Relaxed point defects in HgCd4S5 (R3m)

Each is one defect in a periodic cell, named by the atoms that it adds and removes. Nearby atoms may have rearranged, and its site needn't be the most stable one. Unless it was free, the lattice is the bulk crystal's, which may come from another functional.

One interstitial P atom (Cd28Hg7PS35, net moment 1 μB), relaxed in r2SCAN+rVV10 with the lattice free:
71
Lattice="-2.0959 -10.746 -0.0248 8.2841 -7.1451 0.0264 -8.2414 -9.5416 17.056" pbc="T T T"
Hg 1.863 -10.834 0.007
Hg 4.127 -7.266 0.014
Hg -0.026 -7.017 -0.004
Hg -2.114 -10.401 0.306
Hg 2.27 -3.751 0.386
S 4.163 -14.333 2.54
S 6.202 -10.767 2.527
S 2.055 -10.751 2.554
S 4.185 -7.2 2.568
S 0.037 -7.119 2.552
S -2.079 -10.69 2.79
S 0.076 -14.386 2.86
Cd 4.12 -19.198 3.437
Cd 4.157 -11.931 3.381
Cd 2.082 -8.355 3.393
Cd 2.205 -15.607 3.498
Cd 0.029 -11.93 3.489
Cd -2.03 -8.237 3.47
Cd -0.062 -4.744 3.462
S 4.111 -11.951 5.934
S 2.089 -8.363 5.939
S 2.112 -15.567 6.019
S -2.109 -15.515 5.979
S -4.141 -11.963 5.956
S 0.001 -11.941 6.029
S -2.014 -8.306 5.991
Cd 2.058 -20.317 6.772
Cd -0.027 -16.716 6.759
Cd 2.074 -13.166 6.826
Cd -4.054 -9.568 6.773
Cd 0.032 -9.543 6.842
Cd -2.078 -13.137 6.855
Cd -2.107 -5.92 6.85
S 2.057 -20.316 9.311
S -0.038 -16.723 9.301
S -4.039 -9.519 9.299
S -4.227 -16.677 9.354
S 2.056 -13.189 9.363
S -2.08 -13.143 9.394
S 0.012 -9.556 9.381
Cd 2.129 -17.865 9.945
Cd -0.01 -21.542 10.131
Cd -2.148 -17.881 10.108
Cd -0.018 -14.363 10.239
Cd -4.164 -14.303 10.255
Cd -2.05 -10.762 10.266
Cd -4.16 -7.178 10.276
S -6.114 -10.697 12.432
S -0.038 -21.564 12.679
S -2.204 -17.888 12.655
S -6.301 -17.904 12.787
S -0.011 -14.364 12.78
S -4.141 -14.338 12.794
S -2.105 -10.782 12.8
Cd -0.045 -19.091 13.007
Cd -2.122 -22.72 13.609
Cd -4.23 -19.127 13.575
Cd -6.23 -15.498 13.624
Cd -4.249 -11.939 13.629
Cd -6.259 -8.459 13.645
Cd -2.062 -15.554 13.66
S -7.387 -11.275 15.197
S -2.067 -22.601 16.138
S -4.268 -19.155 16.119
S -6.218 -22.738 16.165
S -8.303 -18.974 16.177
S -6.138 -15.475 16.175
S -2.046 -15.54 16.207
Hg -2.02 -20.049 16.748
Hg -4.094 -23.828 17.018
P -8.128 -11.894 16.986
